Relaxed surfaces of SiCo3N4 (Pmn21)

Miller indices refer to the conventional cell with roughly a = 6.1 Å, b = 5.2 Å, c = 5.0 Å. A slab's termination, or an adsorbate's site, needn't be the most stable one. Unless it was free, the lattice is the bulk crystal's, which may come from another functional.

A (010) slab (12 Co, 16 N and 4 Si atoms), relaxed in r2SCAN:
32
Lattice="5.0373 0 0 0 6.1149 0 0 0 22.903" pbc="T T F"
N 2.24 1.518 7.053
N 2.251 4.333 7.117
Co 4.039 1.261 7.27
Co 4.041 4.525 7.279
Co 1.857 5.971 7.73
Si 1.596 2.902 7.831
N 4.883 2.883 7.793
N 4.965 5.965 8.066
N 2.176 2.903 9.503
Co 4.158 2.91 9.659
N 2.539 5.962 9.654
Si 4.302 5.965 9.719
Co 1.758 1.348 10.535
N 4.847 1.287 10.525
Co 1.713 4.437 10.505
N 4.842 4.532 10.533
Co 4.277 1.424 12.339
N 2.329 1.486 12.349
N 2.323 4.355 12.341
Co 4.232 4.45 12.368
N 0.021 2.925 13.219
Si 1.784 2.922 13.155
Co 1.639 5.977 13.214
N 4.695 5.985 13.37
N 2.446 2.922 14.808
Si 4.116 5.986 15.042
Co 4.375 2.917 15.143
N 2.365 6.004 15.081
Co 1.521 1.511 15.603
Co 1.523 4.362 15.595
N 4.759 1.255 15.821
N 4.77 4.555 15.757

A (010) slab with F added as an adsorbate (24 Co, 1 F, 32 N and 8 Si atoms, net moment 0.7 μB), relaxed in r2SCAN with the first 32 atoms held:
65
Lattice="5.0373 6.1149 0 -5.0373 6.1149 0 0 0 22.903" pbc="T T F"
N -2.797 7.633 5.803
N 2.24 7.633 5.803
N -2.786 4.333 5.867
N 2.251 4.333 5.867
Co -0.998 1.261 6.02
Co -0.996 4.525 6.029
Co -0.998 7.376 6.02
Co -0.996 10.64 6.029
N -0.154 2.883 6.543
Co -3.181 5.971 6.48
Co 1.857 5.971 6.48
N -0.154 8.998 6.543
Si 1.596 2.902 6.581
Si 1.596 9.017 6.581
N -0.073 5.965 6.816
N -0.073 12.08 6.816
N 2.176 2.903 8.253
N 2.176 9.017 8.253
Co -0.88 2.91 8.409
N -2.498 5.962 8.404
N 2.539 5.962 8.404
Co -0.88 9.025 8.409
Si -0.735 5.965 8.469
Si 4.302 5.965 8.469
N -0.19 1.287 9.275
Co -3.324 4.437 9.255
Co 1.713 4.437 9.255
N -0.195 4.532 9.283
N -0.19 7.402 9.275
Co -3.279 7.463 9.285
Co 1.758 7.463 9.285
N -0.195 10.647 9.283
Co -0.768 1.421 11.087
N -2.72 4.361 11.091
Co -0.813 4.436 11.104
N 2.313 4.371 11.104
Co -0.767 7.533 11.088
N -2.713 7.607 11.106
N 2.318 7.59 11.098
Co -0.81 10.569 11.113
Si 1.773 2.931 11.906
Si 1.792 9.033 11.906
N 0.011 2.922 11.962
Co -3.387 5.979 11.977
Co 1.661 5.989 12.035
N 0.025 9.045 11.977
N -0.331 5.966 12.083
N 4.704 5.98 12.108
N 2.463 9.048 13.515
N -2.606 9.05 13.557
Si -0.894 6.002 13.76
Si 4.158 5.963 13.792
Co -0.676 9.046 13.805
Co -0.663 2.917 13.88
N -2.644 5.991 13.874
N 2.409 5.99 13.896
Co 1.534 4.364 14.359
N -0.184 7.421 14.413
Co -3.48 7.615 14.375
N -0.182 10.638 14.446
N -0.241 1.249 14.549
N -0.247 4.565 14.476
Co -3.386 4.314 14.58
Co 1.702 7.641 14.593
F 1.857 9.038 15.999

A (010) slab (24 Co, 32 N and 8 Si atoms, net moment 0.2 μB), relaxed in r2SCAN with the first 32 atoms held:
64
Lattice="5.0373 6.1149 0 -5.0373 6.1149 0 0 0 22.903" pbc="T T F"
N -2.797 7.633 5.803
N 2.24 7.633 5.803
N -2.786 4.333 5.867
N 2.251 4.333 5.867
Co -0.998 1.261 6.02
Co -0.996 4.525 6.029
Co -0.998 7.376 6.02
Co -0.996 10.64 6.029
N -0.154 2.883 6.543
Co -3.181 5.971 6.48
Co 1.857 5.971 6.48
N -0.154 8.998 6.543
Si 1.596 2.902 6.581
Si 1.596 9.017 6.581
N -0.073 5.965 6.816
N -0.073 12.08 6.816
N 2.176 2.903 8.253
N 2.176 9.017 8.253
Co -0.88 2.91 8.409
N -2.498 5.962 8.404
N 2.539 5.962 8.404
Co -0.88 9.025 8.409
Si -0.735 5.965 8.469
Si 4.302 5.965 8.469
N -0.19 1.287 9.275
Co -3.324 4.437 9.255
Co 1.713 4.437 9.255
N -0.195 4.532 9.283
N -0.19 7.402 9.275
Co -3.279 7.463 9.285
Co 1.758 7.463 9.285
N -0.195 10.647 9.283
Co -0.766 1.41 11.09
N -2.722 4.347 11.105
N 2.314 4.365 11.098
Co -0.816 4.46 11.113
Co -0.77 7.546 11.076
N -2.719 7.613 11.098
N 2.319 7.596 11.117
Co -0.809 10.575 11.111
Si 1.748 2.931 11.892
Si 1.772 9.029 11.926
N -0.01 2.926 11.961
Co -3.369 5.985 11.958
Co 1.668 5.975 12.002
N 0.007 9.039 11.958
N -0.324 5.994 12.094
N 4.729 5.972 12.125
N 2.4 2.938 13.539
N 2.387 9.046 13.59
Si 4.197 5.946 13.807
Si -0.86 6.041 13.776
Co -0.721 9.065 13.795
Co -0.686 2.933 13.89
N 2.449 5.871 13.858
N -2.609 6.09 13.85
Co 1.514 4.322 14.368
Co -3.409 4.457 14.357
Co 1.7 7.463 14.417
Co -3.52 7.656 14.385
N -0.259 4.58 14.494
N -0.149 7.428 14.478
N -0.147 10.645 14.526
N -0.291 1.255 14.583
